Relaxed structures from a DFT study of interstitial Pd inside the layer in free-standing monolayer 2H-MoS2

They can include metastable forms and reference structures, such as a clean host or a free molecule. Learned potentials proposed many of the starting structures, and made any amorphous part.

A slab (Mo36PdS72, charge -1, net moment 1 μB), relaxed in rev-vdW-DF2:
109
Lattice="19.0201 0 0 -9.5101 16.4719 0 0 0 19" pbc="T T F"
Pd 1.569 0.914 7.11
S -0.012 1.827 8.679
S 3.149 1.827 8.679
S 6.327 1.837 8.742
S 9.495 1.83 8.746
S 12.662 1.83 8.746
S 15.83 1.837 8.742
S -1.61 4.574 8.742
S 1.569 4.581 8.726
S 4.747 4.574 8.742
S 11.079 4.579 8.75
S -3.188 7.321 8.746
S -0.017 7.319 8.741
S 3.155 7.319 8.741
S 6.325 7.321 8.746
S 9.497 7.318 8.75
S 12.66 7.318 8.75
S -4.771 10.063 8.746
S -1.602 10.065 8.743
S 1.569 10.069 8.736
S 4.739 10.065 8.744
S 7.908 10.063 8.746
S -6.361 12.803 8.742
S -3.188 12.81 8.741
S -0.013 12.809 8.736
S 3.15 12.809 8.736
S 6.325 12.81 8.741
S 9.499 12.803 8.742
S -7.941 15.56 8.679
S -4.766 15.553 8.726
S -1.602 15.557 8.741
S 1.569 15.557 8.744
S 4.739 15.557 8.741
S 7.903 15.553 8.725
S 7.911 4.576 8.753
S 14.246 4.576 8.753
S 11.079 10.063 8.753
Mo 3.148 0.002 10.281
Mo 6.32 0.004 10.304
Mo 15.837 0.004 10.304
Mo 19.009 0.002 10.281
Mo 1.569 2.738 10.282
Mo 4.741 2.745 10.322
Mo 7.914 2.743 10.318
Mo 11.079 2.745 10.318
Mo 14.243 2.743 10.317
Mo 17.416 2.745 10.321
Mo -0.019 5.484 10.304
Mo 3.156 5.484 10.304
Mo 6.325 5.495 10.318
Mo 9.495 5.49 10.321
Mo 12.663 5.49 10.32
Mo 15.832 5.495 10.317
Mo -1.6 8.235 10.312
Mo 1.569 8.239 10.307
Mo 4.737 8.235 10.312
Mo 7.91 8.234 10.318
Mo 11.079 8.234 10.32
Mo 14.248 8.234 10.318
Mo -3.185 10.982 10.312
Mo -0.015 10.981 10.308
Mo 3.152 10.981 10.308
Mo 6.323 10.982 10.312
Mo 9.49 10.976 10.317
Mo 12.667 10.976 10.317
Mo -4.778 13.726 10.304
Mo -1.597 13.723 10.307
Mo 1.569 13.724 10.308
Mo 4.735 13.723 10.307
Mo 7.915 13.726 10.304
Mo 11.079 13.722 10.321
Mo -0.017 16.469 10.312
Mo 3.154 16.469 10.312
S -0.004 1.822 11.863
S 3.141 1.822 11.863
S 6.323 1.829 11.882
S 9.495 1.825 11.885
S 12.663 1.825 11.884
S 15.834 1.829 11.882
S -1.601 4.574 11.881
S 1.568 4.563 11.863
S 4.738 4.574 11.882
S 7.907 4.574 11.885
S 11.079 4.575 11.89
S 14.25 4.574 11.885
S -3.183 7.323 11.884
S -0.012 7.314 11.874
S 3.149 7.314 11.874
S 6.32 7.323 11.885
S 9.494 7.32 11.89
S 12.663 7.32 11.889
S -4.767 10.066 11.884
S -1.599 10.067 11.878
S 1.569 10.067 11.878
S 4.736 10.067 11.878
S 7.904 10.067 11.884
S 11.079 10.067 11.885
S -6.356 12.811 11.882
S -3.189 12.817 11.874
S -0.014 12.809 11.878
S 3.152 12.809 11.878
S 6.326 12.817 11.874
S 9.493 12.811 11.881
S -7.942 15.57 11.862
S -4.781 15.561 11.863
S -1.608 15.555 11.874
S 1.569 15.553 11.878
S 4.746 15.555 11.874
S 7.918 15.561 11.863
